Relaxed structures from a DFT study of an O vacancy in amorphous In-Ga-Zn oxide (In:Ga:Zn = 2:3:1)

They can include metastable forms and reference structures, such as a clean host or a free molecule. Learned potentials proposed many of the starting structures, and made any amorphous part.

A periodic cell (Ga36In24O101Zn12, charge +2), relaxed in r2SCAN:
173
Lattice="12.9499 0 0 0 12.9499 0 0 0 12.9499" pbc="T T T"
O 0.31 6.976 0.168
In 11.549 3.215 0.256
Ga 0.304 12.902 0.326
O 0.234 1.899 0.548
Zn 10.002 10.437 0.478
O 6.338 8.779 0.634
O 4.964 0.746 0.677
Zn 9.453 5.564 0.744
O 6.744 11.376 0.981
O 1.501 11.627 1.135
In 6.459 5.137 1.253
O 3.076 5.509 1.424
O 10.072 2.062 1.513
O 2.595 2.485 1.539
In 2.996 0.215 1.55
Ga 8.302 2.499 1.563
In 12.19 8.383 1.577
O 9.504 12.022 1.573
O 5.409 3.343 1.659
O 10.315 6.827 1.839
O 12.099 12.61 1.778
O 12.425 4.313 1.868
In 1.073 5.731 1.915
O 1.962 8.488 1.893
Ga 7.777 12.46 1.98
In 3.925 7.68 2.121
O 8.2 4.268 2.194
Ga 6.624 9.807 2.17
O 10.177 9.543 2.256
O 7.406 1.184 2.512
Ga 10.851 0.768 2.569
Zn 5.498 1.427 2.574
O 5.605 6.435 2.601
In 0.756 2.496 2.691
In 3.66 3.945 2.804
O 4.926 9.527 2.822
Ga 9.497 8.024 3.04
O 7.697 8.396 3.049
O 12.897 6.976 3.064
In 0.548 11.656 3.107
O 4.302 12.533 3.078
O 1.628 0.569 3.247
Zn 11.405 5.741 3.237
O 12.818 9.643 3.223
Ga 9.624 11.038 3.316
O 7.649 11.141 3.386
O 11.997 1.867 3.604
O 1.612 4.246 3.658
Ga 1.597 8.765 3.757
Ga 4.087 10.837 3.807
Ga 6.693 7.095 3.922
O 4.382 2.184 3.965
O 10.21 12.696 4.016
Ga 8.427 4.222 4.108
O 3.074 7.62 4.09
O 2.27 10.615 4.171
Zn 3.172 0.733 4.438
O 9.221 2.483 4.408
O 10.236 4.874 4.517
O 10.584 7.536 4.483
O 8.034 6.019 4.572
O 4.39 4.747 4.707
O 9.964 10.112 4.855
In 11.168 3.021 5.079
O 6.962 3.375 5.094
In 11.828 9.225 5.116
Zn 6.926 11.542 5.204
O 12.62 11.677 5.206
Ga 5.152 3.2 5.335
O 5.812 7.666 5.399
O 5.046 10.976 5.371
O 0.829 8.724 5.549
Ga 1.368 4.337 5.566
In 3.96 6.551 5.622
Ga 8.018 1.908 5.662
Ga 9.591 6.472 5.658
Ga 11.07 12.681 5.677
O 7.047 0.403 5.831
O 2.116 2.763 5.986
O 12.489 4.38 5.99
O 2.952 0.066 6.194
O 1.961 5.964 6.268
In 1.46 11.55 6.299
O 11.242 1.417 6.431
O 8.786 8.023 6.566
Ga 9.46 9.99 6.627
O 7.613 10.286 6.626
Ga 6.897 8.403 6.708
Ga 1.049 7.49 6.848
O 4.873 2.306 6.945
Ga 4.356 10.747 7.044
O 10.093 11.844 7.038
Ga 3.048 1.727 7.103
O 8.626 2.492 7.344
O 11.217 9.48 7.255
Zn 5.938 0.666 7.403
O 9.986 5.817 7.372
O 2.659 10.295 7.416
O 12.316 7.048 7.483
Ga 11.96 5.173 7.631
O 4.354 6.168 7.679
O 5.443 9.304 7.677
O 0.497 12.026 8.122
O 7.001 7.239 8.225
O 5.179 11.995 8.187
In 10.439 1.933 8.306
Ga 8.83 6.973 8.436
O 1.983 7.833 8.397
Zn 6.697 10.719 8.353
In 11.559 11.29 8.465
O 0.624 4.8 8.558
Ga 4.943 4.718 8.706
O 2.826 1.162 8.821
O 11.305 3.778 8.838
Ga 7.611 2.685 8.898
O 3.328 3.913 8.923
In 2.333 5.837 8.894
Ga 11.642 8.128 8.884
O 7.049 0.939 9.054
In 5.127 7.767 9.098
O 6.55 4.119 9.237
O 9.768 8.47 9.235
O 11.419 0.428 9.337
In 2.099 9.72 9.444
O 12.694 9.572 9.569
O 8.034 10.954 9.626
In 1.1 0.207 9.763
Zn 0.14 3.538 9.888
Zn 4.324 12.744 9.917
O 9.067 2.852 10.029
O 8.73 5.946 10.026
Ga 3.152 2.539 10.139
O 4.742 5.957 10.201
O 11.725 6.727 10.245
O 3.977 9.09 10.168
O 2.59 11.731 10.242
Ga 7.502 12.615 10.325
Ga 9.256 9.818 10.4
In 10.388 4.822 10.489
O 10.72 10.991 10.55
O 4.665 1.663 10.729
O 1.247 2.169 10.652
In 6.857 5.714 10.866
O 1.888 6.106 10.967
O 6.516 7.93 11.006
O 5.908 12.113 11.078
Ga 10.846 12.944 11.05
O 8.927 0.2 11.323
Ga 0.097 6.185 11.429
Ga 12.499 10.235 11.384
O 12.368 4.429 11.541
O 1.369 9.69 11.617
O 12.664 12.251 11.593
Ga 9.073 2.098 11.729
O 10.895 1.695 11.842
O 3.15 3.488 11.93
In 4.894 9.099 12.01
In 3.589 5.596 12.131
O 8.932 9.353 12.148
Zn 2.407 11.31 12.195
O 5.642 4.73 12.313
O 2.199 0.494 12.515
In 5.287 2.569 12.521
O 9.789 4.172 12.452
Ga 7.636 8.12 12.496
Ga 1.884 2.328 12.65
O 7.569 2.38 12.789
Ga 5.457 12.092 12.838
O 7.813 6.325 12.936
O 3.719 7.608 12.884
Zn 1.834 8.337 12.896
O 11.734 9.685 12.943
O 4.136 10.835 12.897

A periodic cell (Ga36In24O101Zn12, charge +2), relaxed in HSE06:
173
Lattice="12.9499 0 0 0 12.9499 0 0 0 12.9499" pbc="T T T"
In 11.549 3.209 0.243
O 0.315 6.973 0.166
Ga 0.297 12.901 0.33
O 0.232 1.899 0.536
Zn 10.006 10.397 0.476
O 6.352 8.797 0.619
O 4.944 0.743 0.673
Zn 9.423 5.56 0.728
O 6.726 11.384 1.009
O 1.501 11.643 1.144
In 6.441 5.127 1.252
O 3.053 5.503 1.434
O 10.074 2.055 1.515
O 2.581 2.482 1.535
In 2.981 0.229 1.552
Ga 8.305 2.49 1.558
O 5.385 3.347 1.647
In 12.213 8.4 1.59
O 9.505 11.985 1.571
O 12.434 4.304 1.841
O 10.284 6.806 1.836
O 12.112 12.622 1.796
In 1.058 5.732 1.91
O 1.959 8.473 1.907
Ga 7.793 12.444 1.991
In 3.917 7.673 2.138
O 8.174 4.253 2.193
Ga 6.621 9.802 2.168
O 10.201 9.521 2.261
O 7.402 1.171 2.486
Ga 10.868 0.783 2.582
Zn 5.494 1.423 2.561
O 5.613 6.446 2.584
In 0.748 2.503 2.678
In 3.64 3.938 2.8
O 4.925 9.528 2.817
O 12.866 6.968 3.035
Ga 9.496 8.011 3.03
O 7.699 8.394 3.044
In 0.558 11.665 3.122
O 4.281 12.536 3.071
O 1.619 0.583 3.239
Zn 11.381 5.729 3.205
O 12.832 9.654 3.237
Ga 9.646 11.029 3.309
O 7.67 11.131 3.393
O 11.996 1.9 3.602
O 1.599 4.234 3.657
Ga 1.623 8.792 3.772
Ga 4.091 10.841 3.803
Ga 6.696 7.094 3.915
O 4.379 2.19 3.953
O 10.23 12.691 4.007
Ga 8.424 4.219 4.102
O 3.091 7.631 4.104
O 2.28 10.617 4.163
Zn 3.164 0.741 4.43
O 9.217 2.49 4.42
O 10.232 4.868 4.512
O 10.569 7.534 4.483
O 8.034 6.013 4.563
O 4.384 4.745 4.692
O 10.007 10.121 4.852
In 11.162 3.026 5.082
O 6.959 3.377 5.091
In 11.833 9.186 5.11
Zn 6.931 11.542 5.206
O 12.658 11.729 5.218
Ga 5.151 3.202 5.319
O 5.822 7.644 5.401
O 5.041 10.984 5.372
O 0.822 8.693 5.538
Ga 1.359 4.337 5.564
In 3.963 6.538 5.62
Ga 8.015 1.92 5.671
Ga 9.583 6.468 5.655
Ga 11.077 12.683 5.675
O 7.064 0.405 5.836
O 2.115 2.782 6.013
O 12.483 4.372 6
O 2.938 0.092 6.191
O 1.964 5.962 6.258
In 1.451 11.607 6.348
O 11.214 1.425 6.425
O 8.787 8.021 6.558
Ga 9.477 9.981 6.612
O 7.628 10.275 6.62
Ga 6.902 8.398 6.702
Ga 1.052 7.479 6.849
O 4.875 2.307 6.925
Ga 4.357 10.739 7.045
O 10.112 11.829 7.025
Ga 3.058 1.743 7.106
O 11.228 9.482 7.257
Zn 5.944 0.667 7.398
O 8.613 2.494 7.356
O 9.987 5.827 7.369
O 2.65 10.332 7.432
O 12.325 7.047 7.499
Ga 11.963 5.175 7.635
O 4.353 6.177 7.679
O 5.446 9.301 7.671
O 7.009 7.255 8.227
O 5.189 11.991 8.178
O 0.476 12.07 8.156
In 10.426 1.948 8.298
Zn 6.712 10.722 8.334
Ga 8.834 6.971 8.438
O 1.987 7.831 8.395
In 11.551 11.298 8.47
O 0.623 4.808 8.569
Ga 4.941 4.738 8.715
O 2.853 1.173 8.825
O 11.295 3.784 8.841
Ga 7.603 2.69 8.908
O 3.332 3.932 8.94
In 2.324 5.842 8.905
Ga 11.649 8.131 8.891
O 7.043 0.945 9.061
In 5.137 7.767 9.091
O 6.542 4.125 9.237
O 9.774 8.463 9.236
O 11.336 0.42 9.319
In 2.116 9.707 9.455
O 12.701 9.575 9.575
O 8.022 10.947 9.643
In 1.155 0.201 9.781
Zn 0.134 3.537 9.89
Zn 4.348 12.75 9.92
O 9.059 2.855 10.031
O 8.722 5.936 10.025
Ga 3.158 2.553 10.143
O 4.752 5.968 10.203
O 3.982 9.063 10.171
O 2.609 11.72 10.243
O 11.727 6.727 10.253
Ga 7.504 12.618 10.326
Ga 9.26 9.816 10.395
In 10.386 4.828 10.487
O 10.722 10.985 10.546
O 1.254 2.158 10.636
O 4.663 1.685 10.748
In 6.851 5.712 10.869
O 1.891 6.106 10.972
O 6.509 7.921 11.008
Ga 10.837 12.946 11.041
O 5.918 12.144 11.095
O 8.924 0.2 11.327
Ga 0.097 6.18 11.433
Ga 12.508 10.238 11.385
O 12.367 4.428 11.536
O 1.377 9.69 11.619
O 12.655 12.251 11.597
Ga 9.07 2.094 11.721
O 10.886 1.69 11.846
O 3.128 3.495 11.931
In 4.889 9.072 12.013
In 3.585 5.59 12.135
O 8.941 9.327 12.134
Zn 2.413 11.305 12.205
O 5.631 4.728 12.312
O 9.808 4.177 12.444
O 2.19 0.49 12.515
In 5.288 2.568 12.528
Ga 7.632 8.113 12.486
Ga 1.882 2.32 12.647
O 7.575 2.39 12.786
Ga 5.456 12.087 12.848
O 7.786 6.317 12.929
O 3.725 7.591 12.902
Zn 1.838 8.322 12.899
O 11.753 9.671 12.944
O 4.151 10.819 12.869

A periodic cell (Ga36In24O101Zn12, charge +2), relaxed in r2SCAN:
173
Lattice="12.9499 0 0 0 12.9499 0 0 0 12.9499" pbc="T T T"
O 11.765 9.755 0.01
In 11.702 3.2 0.133
Ga 0.177 0.046 0.23
O 0.421 1.881 0.472
Zn 10.005 10.486 0.477
O 1.86 12.341 0.538
O 5.056 0.627 0.645
O 6.373 8.717 0.623
Zn 9.506 5.514 0.726
O 6.812 11.331 0.875
In 6.469 5.252 1.332
O 10.196 2.074 1.489
O 2.741 2.486 1.533
In 1.095 5.611 1.504
In 12.263 8.35 1.483
Ga 8.456 2.548 1.571
O 9.464 12.123 1.563
In 3.252 0.417 1.7
O 12.164 12.526 1.729
O 12.495 4.206 1.833
O 10.363 6.844 1.787
O 1.961 8.659 1.788
O 5.514 3.435 1.947
O 3.127 5.689 1.86
Ga 7.673 12.518 1.936
Ga 6.629 9.791 2.131
O 8.289 4.318 2.165
In 3.874 7.684 2.156
O 10.111 9.604 2.221
Ga 10.827 0.676 2.503
O 7.462 1.268 2.473
In 0.764 2.428 2.658
O 5.652 6.542 2.651
O 4.916 9.546 2.739
In 3.644 3.997 2.937
O 0.094 6.91 2.868
Ga 9.534 8.04 2.985
O 7.735 8.441 3.076
O 12.795 9.68 3.149
O 1.683 0.54 3.238
Zn 11.515 5.789 3.232
In 0.511 11.735 3.217
O 4.326 12.494 3.232
Ga 9.508 11.054 3.293
Zn 6.045 2.133 3.419
O 7.561 11.232 3.372
O 12.013 1.732 3.575
Ga 1.544 8.786 3.667
O 1.654 3.926 3.823
Ga 4.053 10.763 3.791
Ga 6.744 7.136 3.966
O 10.184 12.674 3.986
Ga 8.46 4.245 4.097
O 2.208 10.665 4.143
O 4.31 2.216 4.247
O 3.103 7.876 4.159
O 10.641 7.537 4.427
Zn 3.264 0.606 4.547
O 9.193 2.516 4.503
O 10.331 4.879 4.475
O 8.086 6.029 4.58
O 4.378 4.889 4.745
O 6.835 3.357 4.812
O 9.929 10.117 4.8
In 11.197 2.981 5.006
In 11.795 9.274 5.06
O 12.557 11.635 5.212
Zn 6.818 11.714 5.221
O 5.81 7.698 5.409
O 5.008 10.931 5.352
O 0.795 8.812 5.525
Ga 1.467 4.294 5.63
Ga 9.63 6.51 5.647
In 3.933 6.677 5.642
Ga 7.869 2.059 5.738
Ga 4.644 3.363 5.696
Ga 10.997 12.651 5.659
O 6.788 0.588 5.898
O 12.598 4.214 6.025
O 2.545 0.19 6.24
O 1.937 6.018 6.16
In 1.403 11.367 6.305
O 11.217 1.375 6.371
O 2.751 3.161 6.403
O 8.77 8.075 6.456
O 7.581 10.343 6.544
Ga 9.41 9.951 6.551
Ga 6.925 8.389 6.699
Ga 1.006 7.504 6.767
Ga 4.441 10.617 7.031
O 10.039 11.798 7.017
O 11.161 9.41 7.208
O 5.43 2.998 7.299
Ga 2.369 1.634 7.37
O 8.624 2.566 7.364
O 9.95 5.845 7.359
O 12.296 6.999 7.399
O 2.74 10.314 7.441
Zn 5.705 0.917 7.584
Ga 12.062 5.124 7.611
O 4.359 6.021 7.695
O 5.524 9.251 7.714
O 5.259 11.957 8.067
In 10.499 1.925 8.237
O 7.019 7.158 8.161
O 2.031 7.865 8.236
O 0.488 11.652 8.191
O 0.838 1.769 8.341
Zn 6.804 10.768 8.274
In 11.475 11.16 8.432
Ga 5.005 4.409 8.541
Ga 8.801 6.873 8.491
O 0.712 4.851 8.568
O 11.349 3.759 8.724
O 3.658 1.193 8.77
In 2.439 5.877 8.821
Ga 11.574 8.025 8.84
Ga 7.659 2.76 8.932
O 6.983 1.05 9.111
In 5.169 7.699 9.093
O 9.699 8.437 9.217
O 11.374 0.335 9.294
O 3.383 3.993 9.344
In 2.036 9.662 9.392
O 6.521 4.041 9.534
Zn 0.317 3.297 9.626
O 12.61 9.42 9.59
In 0.797 0.179 9.689
O 7.944 10.962 9.73
Zn 4.227 12.376 9.684
O 9.186 2.802 10.008
Ga 3.17 2.363 10.1
O 8.722 5.855 10.06
O 11.702 6.621 10.148
O 3.988 9.115 10.106
O 2.457 11.835 10.204
O 4.803 6.016 10.271
Ga 7.439 12.682 10.311
In 10.449 4.766 10.408
Ga 9.199 9.778 10.399
O 10.677 10.947 10.53
O 1.927 6.464 10.784
O 1.457 2.042 10.866
In 6.823 5.649 10.938
O 6.606 7.942 10.976
O 5.753 12.391 10.995
Ga 10.761 12.87 10.998
Ga 0.188 6.057 11.243
O 8.881 0.224 11.317
O 12.408 4.306 11.321
Ga 12.477 10.165 11.344
O 12.641 12.239 11.529
O 1.368 9.684 11.554
Ga 9.164 2.121 11.736
O 3.785 2.428 11.825
O 10.956 1.564 11.884
In 3.552 5.601 11.963
In 4.916 8.943 11.966
Zn 2.482 11.217 12.072
O 8.982 9.33 12.162
O 9.881 4.107 12.428
O 5.55 4.708 12.47
Ga 7.691 8.091 12.495
Ga 2.046 2.693 12.664
O 1.898 4.513 12.677
O 7.661 2.421 12.818
Zn 1.852 8.245 12.767
O 4.194 10.717 12.762
Ga 5.465 12.006 12.761
In 5.509 2.561 12.946
O 7.844 6.281 12.925
O 0.263 6.972 12.936
O 3.71 7.523 12.89

A periodic cell (Ga36In24O101Zn12, charge +2), relaxed in HSE06:
173
Lattice="12.9499 0 0 0 12.9499 0 0 0 12.9499" pbc="T T T"
In 5.51 2.557 0.013
O 11.772 9.737 0.003
In 11.713 3.189 0.12
Ga 0.188 0.043 0.229
O 0.431 1.875 0.457
Zn 10.002 10.457 0.477
O 1.874 12.352 0.511
O 5.025 0.625 0.621
O 6.378 8.736 0.607
Zn 9.488 5.51 0.724
O 6.79 11.346 0.902
In 6.462 5.249 1.335
O 10.192 2.059 1.479
O 2.737 2.477 1.54
In 1.083 5.611 1.486
In 12.272 8.36 1.488
Ga 8.457 2.538 1.567
O 9.459 12.104 1.565
In 3.242 0.413 1.693
O 12.182 12.531 1.733
O 12.531 4.179 1.798
O 10.341 6.842 1.79
O 1.966 8.656 1.807
O 5.491 3.447 1.948
O 3.084 5.695 1.931
Ga 7.679 12.517 1.955
Ga 6.614 9.794 2.124
O 8.28 4.307 2.154
In 3.858 7.668 2.179
O 10.12 9.595 2.227
Ga 10.845 0.684 2.504
O 7.439 1.273 2.452
In 0.764 2.426 2.641
O 5.656 6.547 2.641
O 4.907 9.543 2.74
O 0.07 6.905 2.833
In 3.626 3.99 2.946
Ga 9.522 8.038 2.98
O 7.726 8.452 3.066
O 1.669 0.533 3.221
Zn 11.487 5.829 3.249
O 12.802 9.687 3.156
In 0.503 11.737 3.238
O 4.291 12.485 3.223
Ga 9.519 11.056 3.285
Zn 6.06 2.189 3.442
O 7.574 11.237 3.381
O 12.018 1.752 3.564
Ga 1.556 8.808 3.683
O 1.653 3.881 3.844
Ga 4.048 10.76 3.795
Ga 6.744 7.144 3.958
O 10.216 12.668 3.976
Ga 8.486 4.25 4.084
O 3.109 7.885 4.18
O 2.204 10.665 4.157
O 4.309 2.215 4.264
O 10.628 7.542 4.427
Zn 3.24 0.61 4.534
O 9.218 2.511 4.495
O 10.333 4.874 4.478
O 8.103 6.045 4.54
O 6.891 3.381 4.802
O 4.353 4.87 4.76
O 9.957 10.139 4.796
In 11.203 2.98 4.998
In 11.793 9.265 5.056
O 12.577 11.649 5.225
Zn 6.819 11.718 5.226
O 5.815 7.675 5.413
O 5 10.939 5.355
O 0.771 8.773 5.508
Ga 1.448 4.294 5.63
In 3.934 6.664 5.637
Ga 7.895 2.077 5.733
Ga 4.545 3.348 5.728
Ga 9.6 6.536 5.654
Ga 11.005 12.653 5.657
O 6.821 0.602 5.891
O 12.586 4.211 6.029
O 2.528 0.207 6.24
O 1.936 6.011 6.156
In 1.399 11.398 6.335
O 11.219 1.381 6.364
O 2.708 3.151 6.426
O 8.749 8.109 6.405
Ga 9.41 9.958 6.535
O 7.582 10.357 6.555
Ga 6.921 8.402 6.693
Ga 0.997 7.49 6.765
Ga 4.435 10.617 7.032
O 10.056 11.794 7.01
O 11.154 9.409 7.207
O 5.406 2.999 7.287
Ga 2.35 1.624 7.396
O 8.639 2.554 7.372
O 9.913 5.879 7.36
O 12.294 6.985 7.416
O 2.732 10.325 7.447
Zn 5.75 0.914 7.568
Ga 12.082 5.115 7.62
O 4.356 6.024 7.696
O 5.517 9.251 7.713
O 5.255 11.961 8.061
In 10.519 1.934 8.228
O 7.032 7.19 8.165
O 2.015 7.856 8.233
O 0.468 11.668 8.198
Zn 6.796 10.768 8.28
O 0.825 1.751 8.37
In 11.471 11.155 8.428
Ga 5.014 4.411 8.534
Ga 8.795 6.865 8.525
O 0.73 4.833 8.557
O 11.338 3.774 8.725
O 3.634 1.2 8.788
In 2.44 5.873 8.81
Ga 11.57 8.022 8.846
Ga 7.679 2.762 8.938
O 6.99 1.059 9.117
In 5.186 7.69 9.094
O 9.7 8.431 9.224
O 11.356 0.341 9.285
O 3.397 4 9.341
In 2.055 9.636 9.396
O 6.542 4.058 9.504
Zn 0.324 3.297 9.641
O 12.608 9.415 9.592
In 0.807 0.165 9.704
O 7.941 10.965 9.734
Zn 4.234 12.396 9.683
O 9.195 2.809 10.016
Ga 3.178 2.379 10.113
O 8.721 5.849 10.086
O 11.704 6.612 10.15
O 3.985 9.066 10.111
O 2.46 11.821 10.187
O 4.824 6.008 10.267
Ga 7.445 12.687 10.313
In 10.455 4.767 10.417
Ga 9.203 9.786 10.393
O 10.681 10.951 10.518
O 1.93 6.436 10.767
O 1.477 2.046 10.875
In 6.822 5.633 10.949
O 6.593 7.925 10.983
O 5.764 12.401 10.998
Ga 10.761 12.877 10.985
Ga 0.191 6.06 11.241
O 8.887 0.23 11.31
O 12.418 4.309 11.321
Ga 12.485 10.161 11.339
O 1.373 9.675 11.547
O 12.643 12.239 11.526
Ga 9.169 2.122 11.736
O 3.8 2.453 11.83
O 10.956 1.561 11.886
In 3.562 5.601 11.934
In 4.909 8.913 11.972
O 8.976 9.321 12.147
Zn 2.49 11.211 12.058
O 9.905 4.108 12.428
O 5.558 4.705 12.475
Ga 7.685 8.086 12.487
Ga 2.059 2.701 12.668
O 1.941 4.521 12.689
O 4.211 10.704 12.719
O 7.662 2.425 12.813
Zn 1.857 8.246 12.783
Ga 5.464 12.004 12.757
O 7.828 6.282 12.932
O 0.276 6.975 12.928
O 3.709 7.498 12.904

A periodic cell (Ga36In24O101Zn12, charge +2), relaxed in r2SCAN:
173
Lattice="12.9499 0 0 0 12.9499 0 0 0 12.9499" pbc="T T T"
In 5.502 2.49 0.007
O 11.842 9.746 0.047
In 11.683 3.123 0.127
Ga 0.177 12.924 0.244
O 0.416 1.811 0.463
Zn 10.053 10.393 0.514
O 6.382 8.652 0.629
O 1.861 12.276 0.555
O 5.032 0.567 0.656
Zn 9.424 5.381 0.698
O 6.812 11.267 0.89
In 6.418 5.205 1.347
In 1.067 5.554 1.444
In 12.717 8.461 1.439
O 10.171 2.028 1.494
O 2.716 2.449 1.539
Ga 8.425 2.474 1.581
O 9.476 12.084 1.577
In 3.232 0.38 1.714
O 12.162 12.489 1.749
O 12.498 4.127 1.797
O 10.179 6.647 1.825
O 3.09 5.642 1.861
O 1.916 8.685 1.879
Ga 7.683 12.449 1.946
O 5.473 3.378 1.955
In 3.798 7.649 2.137
Ga 6.622 9.72 2.144
O 8.217 4.233 2.176
O 10.073 9.571 2.255
Ga 10.798 0.62 2.504
O 7.439 1.196 2.486
O 5.615 6.527 2.641
In 0.737 2.397 2.659
O 4.884 9.521 2.715
O 0.026 6.838 2.769
Ga 9.529 7.965 2.919
In 3.614 3.96 2.957
Zn 11.439 5.761 3.15
O 7.723 8.397 3.098
O 12.819 9.715 3.219
O 1.68 0.528 3.262
Ga 9.498 10.998 3.323
In 0.482 11.761 3.287
O 4.336 12.498 3.25
Zn 6.005 2.047 3.401
O 7.558 11.182 3.391
O 11.987 1.69 3.577
O 1.637 3.879 3.842
Ga 1.627 8.879 3.774
Ga 4.093 10.763 3.797
Ga 6.724 7.089 3.964
O 10.168 12.633 4.005
Ga 8.436 4.202 4.096
O 3.124 7.853 4.19
O 2.247 10.699 4.208
O 4.296 2.199 4.262
O 10.607 7.496 4.411
O 9.157 2.485 4.508
O 10.315 4.833 4.47
Zn 3.258 0.598 4.567
O 8.038 5.958 4.616
O 4.392 4.874 4.741
O 6.776 3.283 4.836
O 9.964 10.129 4.856
In 11.18 2.945 5.012
In 11.779 9.183 5.046
Zn 6.856 11.668 5.238
O 12.571 11.654 5.276
O 5.81 7.667 5.417
O 5.054 10.886 5.352
Ga 1.474 4.245 5.646
Ga 9.621 6.451 5.632
O 0.791 8.795 5.551
Ga 4.775 3.357 5.671
In 3.938 6.643 5.66
Ga 10.966 12.597 5.683
Ga 7.855 2.007 5.75
O 6.785 0.535 5.923
O 12.604 4.154 6.052
O 1.94 5.975 6.21
O 2.572 0.173 6.269
In 1.416 11.372 6.338
O 11.174 1.335 6.372
O 2.781 3.16 6.432
O 8.775 8.017 6.475
Ga 9.422 9.893 6.587
O 7.596 10.292 6.569
Ga 6.928 8.342 6.708
Ga 0.994 7.473 6.776
Ga 4.471 10.583 7.024
O 10.043 11.751 7.076
O 11.173 9.351 7.217
O 5.441 2.978 7.328
Ga 2.401 1.633 7.378
O 8.607 2.525 7.368
O 9.951 5.788 7.351
O 12.284 6.947 7.381
O 2.768 10.267 7.399
Zn 5.694 0.877 7.599
Ga 12.042 5.076 7.617
O 4.355 5.99 7.714
O 5.533 9.213 7.734
O 5.265 11.913 8.085
In 10.473 1.854 8.246
O 7.005 7.096 8.158
O 0.855 1.706 8.337
O 1.992 7.85 8.257
Zn 6.816 10.726 8.293
O 0.549 11.528 8.277
Ga 8.793 6.824 8.474
In 11.499 11.094 8.452
Ga 5 4.378 8.573
O 11.345 3.684 8.713
O 0.669 4.846 8.651
O 3.688 1.179 8.779
In 2.426 5.846 8.773
Ga 11.547 7.969 8.823
Ga 7.64 2.704 8.934
O 6.982 0.989 9.117
In 5.174 7.666 9.113
O 9.676 8.394 9.211
O 11.398 0.276 9.297
In 2.025 9.704 9.336
O 3.372 3.983 9.396
Zn 0.297 3.219 9.606
O 6.507 3.971 9.572
O 12.56 9.35 9.602
In 0.813 0.138 9.717
Zn 4.254 12.362 9.709
O 7.935 10.905 9.765
O 9.179 2.729 10
O 8.717 5.798 10.04
Ga 3.168 2.328 10.111
O 11.669 6.544 10.115
O 3.931 9.019 10.141
O 2.493 11.822 10.234
O 4.836 5.966 10.278
Ga 7.442 12.633 10.328
In 10.423 4.686 10.384
Ga 9.195 9.721 10.418
O 10.672 10.897 10.558
O 1.927 6.428 10.771
O 1.454 1.992 10.861
In 6.837 5.594 10.945
O 6.619 7.925 10.968
O 5.76 12.36 11.024
Ga 10.763 12.815 11.001
Ga 0.157 5.952 11.175
O 8.886 0.174 11.32
O 12.378 4.226 11.313
Ga 12.464 10.124 11.336
O 1.368 9.656 11.49
O 12.653 12.189 11.531
Ga 9.156 2.07 11.742
O 3.774 2.383 11.837
O 10.953 1.502 11.884
In 3.591 5.463 11.939
In 4.933 8.884 11.98
Zn 2.488 11.143 12.095
Zn 1.931 7.958 12.186
O 9.019 9.25 12.182
O 9.843 4.004 12.396
O 5.547 4.624 12.472
Ga 7.702 8.033 12.498
O 1.893 4.453 12.631
Ga 2.029 2.629 12.668
O 7.642 2.336 12.824
O 0.323 6.926 12.845
O 4.204 10.652 12.766
Ga 5.464 11.948 12.783
O 7.788 6.207 12.895
O 3.703 7.434 12.861
